Relaxed structures from a DFT study of interstitial H near the interface of h-BN on monolayer MoS2

They can include metastable forms and reference structures, such as a clean host or a free molecule. Learned potentials proposed many of the starting structures, and made any amorphous part.

A periodic cell (B126HMo26N126S52, net moment 1 μB), relaxed in r2SCAN+rVV10:
331
Lattice="11.4384 0 0 0 19.8119 0 0 0 16.3476" pbc="T T T"
S 1.682 0.736 1.488
S 10.058 1.473 1.52
S 6.988 2.245 1.509
S 3.903 3.008 1.503
S 0.816 3.774 1.503
S 9.179 4.531 1.508
S 6.101 5.293 1.505
S 3.021 6.056 1.503
S 11.378 6.821 1.506
S 8.298 7.579 1.506
S 5.218 8.337 1.506
S 2.138 9.103 1.509
S 10.497 9.865 1.512
S 7.418 10.623 1.512
S 4.336 11.385 1.514
S 1.255 12.151 1.518
S 9.616 12.911 1.521
S 6.538 13.676 1.526
S 3.456 14.442 1.535
S 0.375 15.204 1.537
S 8.736 15.961 1.535
S 5.651 16.718 1.544
S 10.941 18.234 1.543
S 7.862 19 1.532
S 4.807 19.778 1.491
S 2.575 17.477 1.565
Mo 3.032 19.312 3.007
Mo 11.38 0.209 3.081
Mo 8.299 0.976 3.076
Mo 5.228 1.742 3.059
Mo 2.136 2.506 3.055
Mo 10.499 3.262 3.066
Mo 7.42 4.025 3.064
Mo 4.341 4.787 3.058
Mo 1.26 5.549 3.061
Mo 9.618 6.31 3.063
Mo 6.538 7.069 3.062
Mo 3.459 7.83 3.062
Mo 0.379 8.594 3.064
Mo 8.737 9.352 3.066
Mo 5.657 10.111 3.066
Mo 2.576 10.875 3.07
Mo 10.935 11.637 3.073
Mo 7.856 12.397 3.075
Mo 4.779 13.154 3.078
Mo 1.694 13.919 3.084
Mo 10.05 14.682 3.085
Mo 6.977 15.448 3.092
Mo 3.897 16.198 3.116
Mo 0.809 16.962 3.117
Mo 9.179 17.736 3.094
Mo 6.097 18.5 3.085
S 1.714 0.722 4.611
S 10.06 1.488 4.629
S 6.976 2.252 4.624
S 3.9 3.009 4.61
S 0.824 3.772 4.618
S 9.178 4.534 4.62
S 6.096 5.293 4.617
S 3.022 6.053 4.616
S 11.379 6.817 4.619
S 8.296 7.575 4.62
S 5.218 8.332 4.619
S 2.139 9.095 4.621
S 10.496 9.857 4.623
S 7.416 10.613 4.625
S 4.337 11.37 4.627
S 1.254 12.136 4.632
S 9.613 12.897 4.634
S 6.539 13.66 4.638
S 3.46 14.403 4.643
S 0.36 15.172 4.646
S 8.738 15.954 4.647
S 7.855 19.016 4.639
S 4.767 19.78 4.614
S 5.67 16.727 4.652
S 10.93 18.257 4.652
S 2.549 17.374 4.775
H 2.319 16.398 5.738
N 5.46 2.914 7.945
B 5.732 4.329 7.94
N 4.642 5.273 7.927
B 7.367 6.215 7.946
B 4.915 6.688 7.916
B 2.463 7.159 7.949
N 6.277 7.16 7.913
N 3.825 7.632 7.919
B 6.549 8.575 7.929
B 4.098 9.047 7.938
N 7.911 9.047 7.939
B 1.647 9.518 7.949
N 5.46 9.52 7.946
B 10.634 9.99 7.945
N 0.558 10.462 7.948
B 4.915 0.085 7.969
N 8.728 0.084 7.978
B 2.463 0.558 7.99
N 6.277 0.555 7.957
B 0.013 1.029 8.014
N 3.825 1.028 7.968
N 1.374 1.5 8.013
B 9.001 1.5 8.002
B 6.55 1.971 7.959
N 10.362 1.972 8.035
B 4.097 2.444 7.96
N 7.912 2.442 7.99
B 1.646 2.916 8.017
N 3.007 3.387 7.983
B 10.634 3.387 8.045
N 0.557 3.858 8.047
B 8.184 3.858 7.996
N 9.545 4.329 8.036
B 3.28 4.801 7.962
N 7.095 4.8 7.957
B 0.829 5.273 8.018
N 2.19 5.745 7.98
B 9.817 5.744 8.011
N 11.178 6.216 8.015
N 8.728 6.687 7.971
B 0.012 7.63 7.973
N 1.374 8.103 7.953
B 9 8.102 7.952
N 10.362 8.574 7.954
N 3.009 9.991 7.958
B 8.182 10.462 7.962
B 5.732 10.934 7.996
N 9.544 10.934 7.953
B 3.282 11.405 8.003
N 7.093 11.406 8.002
B 0.83 11.877 7.975
N 4.643 11.877 8.036
N 2.192 12.349 8.014
B 9.816 12.349 7.973
B 7.365 12.82 8.029
N 11.179 12.82 7.974
N 8.726 13.292 8.005
B 0.011 14.234 7.996
N 1.374 14.706 8.037
B 8.998 14.707 8.002
N 10.361 15.178 7.982
N 7.909 15.65 8.02
B 1.644 16.12 8.049
B 10.632 16.593 7.98
N 0.557 17.065 7.996
B 8.181 17.065 7.991
B 5.732 17.536 8.021
N 9.544 17.537 7.967
B 3.282 18.012 8.028
N 7.092 18.008 7.989
B 0.829 18.483 7.995
N 4.642 18.48 8.004
N 2.191 18.952 7.999
B 9.817 18.953 7.976
B 7.366 19.424 7.97
N 11.179 19.425 7.989
B 4.916 13.291 8.072
B 2.465 13.762 8.051
N 6.276 13.764 8.074
N 3.826 14.235 8.088
B 6.548 15.178 8.059
B 4.1 15.648 8.084
N 5.459 16.121 8.069
N 3.008 16.593 8.064
N 6.551 1.97 11.25
N 4.101 2.442 11.248
B 7.913 2.442 11.248
N 1.65 2.913 11.246
B 5.462 2.914 11.245
B 3.011 3.385 11.244
N 10.637 3.385 11.243
B 0.56 3.857 11.242
N 8.185 3.857 11.241
N 5.734 4.329 11.239
B 9.547 4.329 11.24
N 3.284 4.8 11.238
B 7.096 4.8 11.238
N 0.833 5.272 11.237
B 4.645 5.272 11.237
B 2.194 5.744 11.237
N 9.82 5.744 11.237
N 7.368 6.215 11.236
B 11.181 6.215 11.237
N 4.918 6.687 11.236
B 8.73 6.687 11.237
N 2.466 7.159 11.237
B 6.279 7.159 11.236
N 0.015 7.631 11.238
B 3.828 7.631 11.238
B 1.377 8.102 11.24
N 9.003 8.102 11.239
N 6.552 8.574 11.239
B 10.364 8.574 11.241
N 4.101 9.046 11.241
B 7.913 9.046 11.241
N 1.649 9.518 11.245
B 5.462 9.517 11.243
B 3.011 9.989 11.248
N 10.637 9.989 11.247
N 8.186 10.461 11.247
N 4.918 0.083 11.264
B 8.73 0.084 11.263
N 2.467 0.555 11.264
B 6.279 0.555 11.26
N 0.015 1.026 11.259
B 3.828 1.027 11.259
B 1.377 1.498 11.256
N 9.002 1.498 11.253
B 10.364 1.97 11.252
B 0.56 10.461 11.251
N 5.735 10.932 11.25
B 9.547 10.932 11.252
N 3.283 11.404 11.256
B 7.096 11.404 11.253
N 0.832 11.876 11.261
B 4.645 11.876 11.259
B 2.194 12.347 11.265
N 9.82 12.348 11.261
N 7.369 12.819 11.261
B 11.181 12.819 11.267
N 4.918 13.291 11.268
B 8.73 13.291 11.265
N 2.466 13.763 11.276
B 6.279 13.763 11.268
N 0.015 14.235 11.277
B 3.828 14.234 11.277
B 1.377 14.706 11.281
N 9.003 14.706 11.273
N 6.552 15.178 11.274
B 10.364 15.178 11.278
N 4.101 15.65 11.281
B 7.913 15.65 11.274
N 1.649 16.122 11.285
B 5.463 16.122 11.278
B 3.011 16.593 11.285
N 10.637 16.593 11.281
B 0.56 17.065 11.284
N 8.186 17.065 11.275
N 5.735 17.537 11.276
B 9.547 17.537 11.276
N 3.284 18.008 11.28
B 7.096 18.009 11.272
N 0.832 18.48 11.278
B 4.646 18.48 11.275
B 2.194 18.952 11.275
N 9.82 18.952 11.27
N 7.369 19.424 11.265
B 11.181 19.424 11.27
B 10.639 3.384 14.439
N 0.561 3.856 14.43
N 9.549 4.327 14.441
N 8.732 0.083 14.546
B 2.467 0.555 14.537
B 0.017 1.027 14.503
N 3.829 1.026 14.545
N 1.378 1.498 14.491
B 9.005 1.498 14.503
B 6.554 1.969 14.534
N 10.367 1.969 14.466
B 4.101 2.441 14.53
N 7.916 2.44 14.499
B 1.65 2.913 14.468
N 5.464 2.912 14.538
N 3.012 3.384 14.496
B 8.188 3.855 14.483
B 5.736 4.327 14.535
B 3.284 4.799 14.51
N 7.099 4.798 14.516
B 0.833 5.27 14.454
N 4.646 5.27 14.544
N 2.194 5.742 14.49
B 9.821 5.741 14.463
B 7.371 6.213 14.526
N 11.182 6.213 14.458
N 8.732 6.685 14.502
B 2.467 7.157 14.523
B 0.016 7.628 14.504
N 1.378 8.1 14.524
B 9.004 8.1 14.525
B 6.553 8.573 14.547
N 10.366 8.572 14.527
B 4.102 9.045 14.541
N 7.915 9.045 14.54
B 1.651 9.516 14.539
N 5.464 9.517 14.534
N 3.013 9.988 14.531
B 10.638 9.987 14.546
N 0.562 10.459 14.55
B 8.186 10.46 14.528
B 5.736 10.932 14.497
N 9.548 10.932 14.544
B 3.286 11.403 14.504
N 7.098 11.404 14.494
B 0.835 11.875 14.545
N 4.647 11.875 14.471
N 2.197 12.346 14.514
B 9.82 12.347 14.543
B 7.369 12.819 14.485
B 4.919 13.29 14.459
N 8.731 13.29 14.518
B 2.469 13.761 14.51
N 6.28 13.762 14.455
N 3.83 14.233 14.471
B 9.003 14.705 14.541
B 6.552 15.176 14.486
B 4.102 15.648 14.497
N 7.913 15.648 14.524
N 5.463 16.119 14.492
N 3.013 16.591 14.538
B 5.735 17.534 14.533
B 4.919 0.082 14.556
N 6.281 0.554 14.553
B 4.919 6.686 14.555
N 6.281 7.157 14.558
N 3.829 7.629 14.553
N 11.183 12.818 14.558
B 0.017 14.233 14.566
N 1.379 14.704 14.551
N 10.365 15.176 14.579
B 1.652 16.119 14.564
B 10.638 16.592 14.591
N 0.562 17.063 14.595
B 8.186 17.063 14.556
N 9.548 17.536 14.588
B 3.285 18.006 14.555
N 7.097 18.006 14.552
B 0.834 18.479 14.577
N 4.646 18.478 14.55
N 2.196 18.951 14.566
B 9.821 18.951 14.567
B 7.37 19.422 14.554
N 11.183 19.424 14.558

A periodic cell (B126HMo26N126S52, charge +1), relaxed in r2SCAN+rVV10:
331
Lattice="11.4384 0 0 0 19.8119 0 0 0 16.3476" pbc="T T T"
S 1.645 0.571 1.511
S 10.002 1.333 1.513
S 6.923 2.095 1.516
S 3.847 2.857 1.516
S 0.767 3.619 1.516
S 9.123 4.382 1.517
S 6.045 5.144 1.518
S 2.969 5.905 1.518
S 11.327 6.668 1.518
S 8.245 7.429 1.519
S 5.167 8.188 1.519
S 2.089 8.95 1.519
S 10.446 9.712 1.519
S 7.365 10.47 1.519
S 4.285 11.231 1.519
S 1.205 11.995 1.518
S 9.564 12.755 1.517
S 6.484 13.516 1.518
S 3.404 14.28 1.516
S 0.323 15.041 1.513
S 8.682 15.805 1.513
S 5.604 16.569 1.514
S 2.525 17.333 1.511
S 10.88 18.095 1.511
S 7.802 18.858 1.512
S 4.725 19.621 1.513
Mo 11.324 0.065 3.066
Mo 8.243 0.822 3.069
Mo 5.165 1.585 3.071
Mo 2.086 2.347 3.071
Mo 10.444 3.11 3.071
Mo 7.364 3.872 3.073
Mo 4.287 4.634 3.074
Mo 1.208 5.396 3.074
Mo 9.565 6.159 3.074
Mo 6.486 6.92 3.075
Mo 3.409 7.681 3.076
Mo 0.329 8.444 3.075
Mo 8.686 9.204 3.076
Mo 5.606 9.964 3.076
Mo 2.527 10.726 3.075
Mo 10.885 11.49 3.075
Mo 7.804 12.249 3.075
Mo 4.724 13.01 3.075
Mo 1.645 13.774 3.072
Mo 10.001 14.537 3.07
Mo 6.923 15.297 3.072
Mo 3.844 16.059 3.07
Mo 0.764 16.823 3.061
Mo 9.118 17.584 3.067
Mo 6.042 18.348 3.069
Mo 2.963 19.113 3.067
S 1.645 0.569 4.624
S 10.003 1.331 4.624
S 6.924 2.092 4.626
S 3.847 2.854 4.628
S 0.766 3.617 4.628
S 9.123 4.38 4.629
S 6.045 5.141 4.63
S 2.969 5.903 4.631
S 11.327 6.667 4.631
S 8.245 7.428 4.631
S 5.167 8.187 4.632
S 2.089 8.95 4.632
S 10.446 9.713 4.631
S 7.366 10.471 4.632
S 4.285 11.232 4.632
S 1.205 11.997 4.63
S 9.564 12.758 4.628
S 6.485 13.518 4.63
S 3.403 14.282 4.628
S 0.322 15.045 4.621
S 8.683 15.807 4.625
S 5.604 16.571 4.626
S 2.524 17.335 4.619
S 10.879 18.098 4.612
S 7.802 18.857 4.623
S 4.724 19.62 4.624
H 0.58 17.105 6.58
N 0.581 17.103 7.623
B 4.939 6.73 7.939
N 6.302 7.201 7.932
N 3.849 7.673 7.94
B 6.574 8.615 7.938
B 4.122 9.086 7.943
N 7.935 9.088 7.949
N 5.484 9.56 7.941
B 1.717 16.119 7.919
B 10.594 16.612 7.893
N 9.561 17.576 7.948
B 0.863 18.586 7.89
B 9.831 19 7.946
N 11.201 19.47 7.946
B 4.937 0.128 7.97
N 8.751 0.123 7.964
B 2.491 0.615 7.983
N 6.298 0.595 7.959
B 0.036 1.088 8.003
N 3.849 1.071 7.971
N 1.397 1.546 8.009
B 9.023 1.546 7.993
B 6.572 2.015 7.962
N 10.385 2.016 8.028
B 4.122 2.492 7.972
N 7.935 2.483 7.988
B 1.671 2.967 8.028
N 5.484 2.956 7.956
N 3.032 3.431 8.001
B 8.208 3.902 8.007
B 5.757 4.374 7.958
B 3.304 4.848 7.989
N 7.119 4.842 7.976
B 0.853 5.319 8.049
N 4.666 5.315 7.953
N 2.214 5.788 8.014
B 9.841 5.788 8.039
B 7.391 6.258 7.969
N 11.202 6.259 8.05
N 8.752 6.73 7.999
B 2.487 7.202 7.98
B 0.036 7.673 8.007
N 1.397 8.145 7.983
B 9.024 8.144 7.976
N 10.386 8.617 7.981
B 1.671 9.558 7.962
N 3.033 10.031 7.957
B 10.657 10.03 7.959
N 0.581 10.504 7.955
B 8.206 10.502 7.964
B 5.756 10.971 7.986
N 9.568 10.976 7.957
B 3.308 11.441 7.993
N 7.116 11.446 7.994
B 0.855 11.914 7.966
N 4.667 11.916 8.021
N 2.216 12.387 8
B 9.837 12.387 7.972
B 7.385 12.856 8.03
N 11.202 12.864 7.959
N 8.747 13.332 8.012
B 2.497 13.79 8.026
B 0.033 14.266 7.958
N 1.4 14.745 7.978
B 9.007 14.739 8.012
N 10.379 15.218 7.959
N 7.928 15.69 8.04
N 3.031 16.631 8.005
B 8.187 17.102 8.006
B 5.75 17.574 8.027
N 7.11 18.048 8.005
B 3.309 18.052 7.979
N 4.659 18.519 7.993
N 2.213 18.998 7.953
B 7.384 19.465 7.972
B 10.658 3.435 8.055
N 0.581 3.902 8.064
N 9.569 4.372 8.051
B 4.941 13.325 8.062
N 6.298 13.803 8.074
N 3.849 14.273 8.07
B 6.566 15.213 8.071
B 4.13 15.68 8.064
N 5.48 16.161 8.075
N 2.483 0.602 11.248
N 0.032 1.074 11.248
N 2.482 13.81 11.25
N 0.032 14.282 11.241
B 1.394 14.751 11.245
B 10.38 15.223 11.245
N 1.666 16.169 11.226
B 3.03 16.641 11.246
N 10.654 16.641 11.225
B 0.577 17.113 11.239
N 8.203 17.113 11.25
B 9.562 17.585 11.245
N 3.3 18.056 11.241
N 0.849 18.527 11.224
B 2.212 19.001 11.244
N 9.836 18.999 11.24
B 11.197 19.473 11.244
N 4.934 0.131 11.254
B 8.746 0.133 11.254
B 6.296 0.604 11.259
B 3.845 1.076 11.256
B 1.394 1.548 11.254
N 9.019 1.546 11.253
N 6.567 2.018 11.256
B 10.38 2.019 11.256
N 4.117 2.489 11.256
B 7.929 2.491 11.257
N 1.665 2.96 11.255
B 5.478 2.962 11.258
B 3.027 3.434 11.258
N 10.652 3.432 11.255
B 0.576 3.905 11.258
N 8.201 3.904 11.255
N 5.75 4.376 11.255
B 9.563 4.377 11.257
N 3.299 4.848 11.255
B 7.112 4.848 11.256
N 0.848 5.319 11.255
B 4.661 5.32 11.256
B 2.21 5.791 11.257
N 9.835 5.791 11.254
N 7.384 6.263 11.254
B 11.197 6.263 11.256
N 4.933 6.734 11.254
B 8.746 6.734 11.255
N 2.482 7.206 11.255
B 6.295 7.206 11.255
N 0.031 7.678 11.254
B 3.844 7.678 11.256
B 1.393 8.149 11.256
N 9.018 8.15 11.254
N 6.567 8.621 11.255
B 10.38 8.62 11.256
N 4.116 9.093 11.256
B 7.929 9.092 11.257
N 1.665 9.565 11.255
B 5.478 9.564 11.258
B 3.027 10.035 11.258
N 10.653 10.037 11.255
B 0.576 10.507 11.257
N 8.202 10.508 11.257
N 5.75 10.98 11.259
B 9.563 10.978 11.258
N 3.299 11.452 11.258
B 7.112 11.45 11.261
N 0.848 11.923 11.254
B 4.661 11.922 11.262
B 2.21 12.393 11.257
N 9.836 12.395 11.255
N 7.385 12.867 11.26
B 11.197 12.864 11.254
N 4.934 13.339 11.26
B 8.746 13.337 11.259
B 6.296 13.809 11.264
B 3.845 14.281 11.258
N 9.02 14.754 11.251
N 6.569 15.226 11.26
N 4.117 15.698 11.251
B 7.929 15.697 11.259
B 5.48 16.169 11.261
N 5.751 17.585 11.256
B 7.113 18.057 11.259
B 4.663 18.529 11.256
N 7.385 19.472 11.254
N 0.574 3.908 14.448
B 4.931 0.133 14.543
N 8.745 0.134 14.546
B 2.48 0.606 14.538
B 0.03 1.079 14.519
N 3.842 1.077 14.547
N 1.391 1.55 14.512
B 9.018 1.55 14.519
B 6.567 2.021 14.546
N 10.379 2.021 14.49
B 4.114 2.493 14.541
N 7.929 2.492 14.519
B 1.663 2.966 14.489
N 3.025 3.436 14.512
B 10.652 3.437 14.459
B 8.201 3.908 14.5
B 5.749 4.379 14.548
N 9.562 4.379 14.456
N 7.112 4.85 14.529
B 3.297 4.851 14.52
B 0.846 5.323 14.46
N 2.207 5.794 14.493
B 9.835 5.794 14.467
B 7.384 6.265 14.536
N 11.196 6.265 14.456
N 8.745 6.736 14.505
B 2.48 7.209 14.528
B 0.029 7.68 14.499
N 1.391 8.152 14.523
B 9.017 8.152 14.529
N 10.379 8.623 14.523
B 1.664 9.567 14.547
B 10.651 10.039 14.548
B 8.2 10.511 14.546
B 5.749 10.984 14.529
B 3.299 11.455 14.524
N 7.111 11.456 14.521
B 0.848 11.926 14.546
N 4.66 11.927 14.497
N 2.209 12.398 14.52
B 9.833 12.398 14.542
B 7.382 12.87 14.492
N 11.196 12.87 14.549
B 4.932 13.341 14.462
N 8.744 13.342 14.512
B 2.482 13.812 14.497
N 6.293 13.814 14.45
B 0.03 14.284 14.541
N 3.843 14.284 14.454
N 1.392 14.756 14.519
B 9.016 14.756 14.515
B 6.565 15.228 14.458
N 10.378 15.228 14.543
B 4.115 15.699 14.462
N 7.926 15.7 14.488
B 1.665 16.171 14.525
N 5.476 16.171 14.451
N 3.026 16.642 14.494
B 8.198 17.114 14.52
B 5.748 17.585 14.494
B 3.298 18.058 14.52
N 7.109 18.058 14.517
N 4.659 18.529 14.516
N 2.209 19.002 14.545
B 7.383 19.473 14.541
N 6.293 0.605 14.55
N 5.477 2.964 14.552
N 4.659 5.322 14.553
B 4.932 6.737 14.567
N 6.294 7.208 14.573
N 3.842 7.681 14.567
B 6.566 8.624 14.569
B 4.115 9.096 14.566
N 7.928 9.096 14.558
N 5.477 9.569 14.569
N 3.026 10.04 14.554
N 0.574 10.511 14.554
N 9.562 10.983 14.552
B 10.65 16.643 14.556
N 0.575 17.114 14.557
N 9.56 17.587 14.555
B 0.847 18.531 14.557
B 9.834 19.003 14.555
N 11.196 19.474 14.555

A periodic cell (B126HMo26N126S52, charge +1), relaxed in r2SCAN+rVV10:
331
Lattice="11.4384 0 0 0 19.8119 0 0 0 16.3476" pbc="T T T"
S 1.969 0.12 1.513
S 10.328 0.876 1.517
S 7.251 1.639 1.519
S 4.172 2.403 1.52
S 1.092 3.163 1.521
S 9.451 3.921 1.522
S 6.37 4.686 1.523
S 3.292 5.448 1.523
S 0.215 6.208 1.523
S 8.571 6.971 1.523
S 5.49 7.733 1.523
S 2.413 8.493 1.522
S 10.773 9.256 1.522
S 7.692 10.016 1.522
S 4.612 10.774 1.52
S 1.532 11.536 1.518
S 9.889 12.3 1.519
S 6.812 13.059 1.518
S 3.732 13.816 1.511
S 0.644 14.583 1.512
S 9.008 15.348 1.516
S 5.936 16.11 1.51
S 2.849 16.876 1.513
S 11.201 17.64 1.511
S 8.13 18.402 1.515
S 5.055 19.169 1.512
Mo 8.569 0.366 3.073
Mo 5.492 1.131 3.074
Mo 2.411 1.893 3.075
Mo 10.77 2.651 3.076
Mo 7.691 3.414 3.078
Mo 4.611 4.178 3.078
Mo 1.533 4.939 3.079
Mo 9.892 5.7 3.079
Mo 6.811 6.463 3.079
Mo 3.732 7.225 3.079
Mo 0.655 7.987 3.079
Mo 9.013 8.748 3.079
Mo 5.931 9.509 3.078
Mo 2.853 10.271 3.077
Mo 11.211 11.033 3.076
Mo 8.131 11.794 3.076
Mo 5.051 12.553 3.073
Mo 1.97 13.317 3.07
Mo 10.327 14.079 3.072
Mo 7.25 14.84 3.072
Mo 4.177 15.596 3.062
Mo 1.078 16.364 3.064
Mo 9.445 17.129 3.071
Mo 6.37 17.891 3.068
Mo 3.293 18.665 3.064
Mo 0.209 19.416 3.07
S 1.97 0.115 4.625
S 10.329 0.871 4.629
S 7.251 1.635 4.631
S 4.171 2.4 4.631
S 1.092 3.159 4.632
S 9.451 3.919 4.634
S 6.37 4.684 4.635
S 3.292 5.447 4.635
S 0.215 6.208 4.635
S 8.572 6.971 4.635
S 5.49 7.734 4.636
S 2.414 8.496 4.635
S 10.774 9.258 4.634
S 7.692 10.019 4.634
S 4.611 10.778 4.633
S 1.533 11.542 4.63
S 9.89 12.303 4.631
S 6.811 13.063 4.63
S 3.731 13.823 4.624
S 0.647 14.587 4.624
S 9.008 15.35 4.627
S 5.932 16.111 4.623
S 2.85 16.875 4.594
S 11.203 17.638 4.624
S 8.127 18.399 4.627
S 5.053 19.165 4.624
H 2.922 16.788 6.709
N 2.925 16.782 7.772
N 8.644 0.273 7.942
N 3.745 7.821 7.948
B 4.018 9.234 7.944
N 2.927 10.181 7.934
B 4.837 0.291 8.009
N 6.195 0.748 7.977
B 2.381 0.764 8.004
N 3.743 1.221 7.994
B 11.368 1.222 7.968
N 1.291 1.692 7.977
B 8.918 1.692 7.96
B 6.47 2.168 7.973
N 10.28 2.161 7.967
B 4.018 2.642 7.969
N 7.831 2.634 7.978
B 1.565 3.112 7.972
N 5.38 3.107 7.971
N 2.927 3.579 7.959
B 10.553 3.58 8
N 0.475 4.051 7.991
B 8.104 4.051 8.017
B 5.653 4.524 7.989
N 9.465 4.52 8.037
B 3.2 4.996 7.962
N 7.014 4.992 8.027
B 0.748 5.467 8
N 4.563 5.464 7.972
N 2.11 5.936 7.97
B 7.287 6.407 8.042
N 11.097 6.408 8.038
B 4.836 6.879 7.977
N 6.197 7.348 8.012
B 2.382 7.351 7.961
B 11.369 7.821 8.015
N 1.292 8.294 7.971
B 8.919 8.29 8.044
B 6.469 8.761 7.998
N 10.28 8.764 8.027
N 7.83 9.233 8.018
B 1.565 9.706 7.953
N 5.38 9.705 7.958
B 10.552 10.176 7.989
B 8.102 10.645 7.986
N 0.475 10.652 7.962
B 5.653 11.116 7.965
N 9.462 11.12 7.978
B 3.201 11.59 7.961
N 7.012 11.591 7.969
B 0.746 12.062 7.972
N 4.562 12.063 7.975
N 2.11 12.541 7.979
B 9.732 12.531 7.97
B 7.286 13.001 7.977
N 11.095 13.007 7.981
B 4.842 13.467 8.016
N 8.645 13.478 7.967
B 2.38 13.943 8.019
N 6.195 13.95 8.008
N 3.746 14.421 8.042
B 11.355 14.414 8.01
N 1.288 14.894 8.037
B 8.914 14.889 7.982
B 6.476 15.357 8.024
N 10.276 15.365 7.997
B 4.06 15.798 8.016
N 7.827 15.838 7.995
B 1.504 16.29 8.007
N 5.378 16.309 8.047
B 10.534 16.778 8.003
N 0.469 17.253 8.024
B 8.096 17.252 7.982
B 5.654 17.729 8.023
N 9.457 17.725 7.971
N 7.005 18.197 7.984
B 3.208 18.26 8.008
B 0.739 18.676 8.004
N 4.559 18.675 8.037
N 2.108 19.146 8.026
B 9.73 19.142 7.957
B 7.283 19.617 7.966
N 11.097 19.611 7.966
B 9.737 5.936 8.055
N 8.647 6.877 8.07
N 4.833 0.273 11.249
N 2.381 0.744 11.248
N 4.833 13.48 11.249
N 2.382 13.952 11.241
B 3.744 14.421 11.244
N 11.369 14.424 11.25
B 1.292 14.893 11.243
N 4.016 15.839 11.221
N 1.565 16.311 11.22
B 5.38 16.311 11.245
B 2.927 16.783 11.236
N 10.552 16.783 11.25
B 0.474 17.256 11.244
N 5.65 17.726 11.242
N 3.199 18.198 11.22
N 0.748 18.67 11.241
B 4.562 18.672 11.244
B 2.108 19.144 11.243
B 8.646 0.275 11.263
B 6.195 0.746 11.259
B 3.743 1.218 11.255
N 11.369 1.216 11.257
B 1.292 1.69 11.258
N 8.918 1.688 11.261
N 6.467 2.159 11.26
B 10.279 2.161 11.262
N 4.015 2.631 11.258
B 7.828 2.633 11.262
N 1.564 3.103 11.259
B 5.377 3.104 11.261
B 2.926 3.576 11.261
N 10.552 3.574 11.26
B 0.474 4.047 11.261
N 8.1 4.046 11.26
N 5.649 4.518 11.259
B 9.462 4.519 11.261
N 3.198 4.989 11.259
B 7.011 4.99 11.261
N 0.747 5.461 11.259
B 4.56 5.462 11.26
B 2.108 5.933 11.26
N 9.734 5.933 11.259
N 7.283 6.405 11.259
B 11.096 6.405 11.26
N 4.832 6.876 11.259
B 8.645 6.876 11.26
N 2.381 7.348 11.259
B 6.194 7.348 11.26
B 3.743 7.819 11.26
N 11.368 7.82 11.258
B 1.291 8.291 11.26
N 8.917 8.292 11.259
N 6.466 8.763 11.259
B 10.279 8.763 11.261
N 4.015 9.235 11.259
B 7.828 9.234 11.261
N 1.564 9.707 11.259
B 5.377 9.705 11.261
B 2.926 10.177 11.26
N 10.552 10.179 11.26
B 0.474 10.649 11.261
N 8.1 10.651 11.261
N 5.649 11.122 11.26
B 9.462 11.121 11.263
N 3.198 11.594 11.256
B 7.011 11.592 11.263
N 0.747 12.065 11.257
B 4.56 12.063 11.259
B 2.109 12.534 11.255
N 9.735 12.537 11.261
N 7.284 13.009 11.26
B 11.096 13.007 11.259
B 8.646 13.48 11.264
B 6.195 13.951 11.257
N 8.918 14.896 11.26
N 6.467 15.368 11.25
B 10.279 15.367 11.258
B 7.83 15.839 11.261
N 8.101 17.255 11.258
B 9.463 17.727 11.26
B 7.013 18.199 11.258
N 9.735 19.142 11.258
N 7.284 19.613 11.258
B 11.096 19.615 11.257
N 8.646 6.877 14.444
B 4.015 15.839 14.445
N 2.926 16.782 14.424
B 4.832 0.272 14.52
B 2.381 0.744 14.524
N 6.194 0.744 14.55
N 3.743 1.215 14.534
N 1.292 1.687 14.548
B 6.467 2.16 14.549
N 7.829 2.632 14.54
B 1.564 3.104 14.549
N 5.378 3.103 14.548
B 10.552 3.576 14.517
N 0.475 4.047 14.525
B 8.102 4.048 14.499
B 5.651 4.519 14.527
N 9.463 4.519 14.477
N 7.013 4.99 14.487
B 0.747 5.463 14.514
N 4.562 5.461 14.542
N 2.109 5.934 14.544
B 9.735 5.934 14.459
B 7.285 6.405 14.473
N 11.096 6.405 14.476
B 4.834 6.876 14.538
N 6.196 7.348 14.502
B 11.368 7.82 14.499
N 1.291 8.292 14.543
B 8.918 8.291 14.471
B 6.468 8.762 14.518
N 10.279 8.763 14.487
N 7.829 9.234 14.497
B 10.551 10.177 14.528
B 8.101 10.649 14.531
N 9.462 11.121 14.54
B 0.748 12.065 14.547
N 4.561 12.067 14.55
N 2.11 12.538 14.535
B 7.283 13.009 14.547
N 11.097 13.009 14.544
B 4.832 13.481 14.511
B 2.382 13.952 14.489
N 6.194 13.953 14.518
N 3.744 14.425 14.464
B 11.37 14.424 14.519
N 1.293 14.896 14.473
B 8.918 14.896 14.547
B 6.466 15.368 14.506
N 10.28 15.367 14.533
N 7.827 15.839 14.536
B 1.565 16.31 14.458
N 5.377 16.311 14.461
B 10.553 16.782 14.528
N 0.476 17.253 14.487
B 8.1 17.254 14.546
B 5.649 17.726 14.488
B 3.198 18.197 14.457
N 7.01 18.197 14.534
B 0.748 18.669 14.507
N 4.559 18.669 14.473
N 2.109 19.14 14.484
N 8.645 0.273 14.58
B 11.369 1.217 14.553
B 8.918 1.689 14.56
N 10.28 2.16 14.551
B 4.016 2.631 14.553
N 2.926 3.575 14.56
B 3.199 4.991 14.553
B 2.381 7.348 14.553
N 3.744 7.82 14.567
B 4.016 9.235 14.573
B 1.564 9.706 14.563
N 5.378 9.706 14.559
N 2.926 10.179 14.583
N 0.475 10.65 14.554
B 5.65 11.121 14.556
B 3.199 11.594 14.558
N 7.012 11.594 14.551
B 9.735 12.536 14.553
N 8.645 13.481 14.557
N 9.463 17.725 14.558
B 9.735 19.141 14.567
B 7.283 19.613 14.558
N 11.097 19.612 14.552
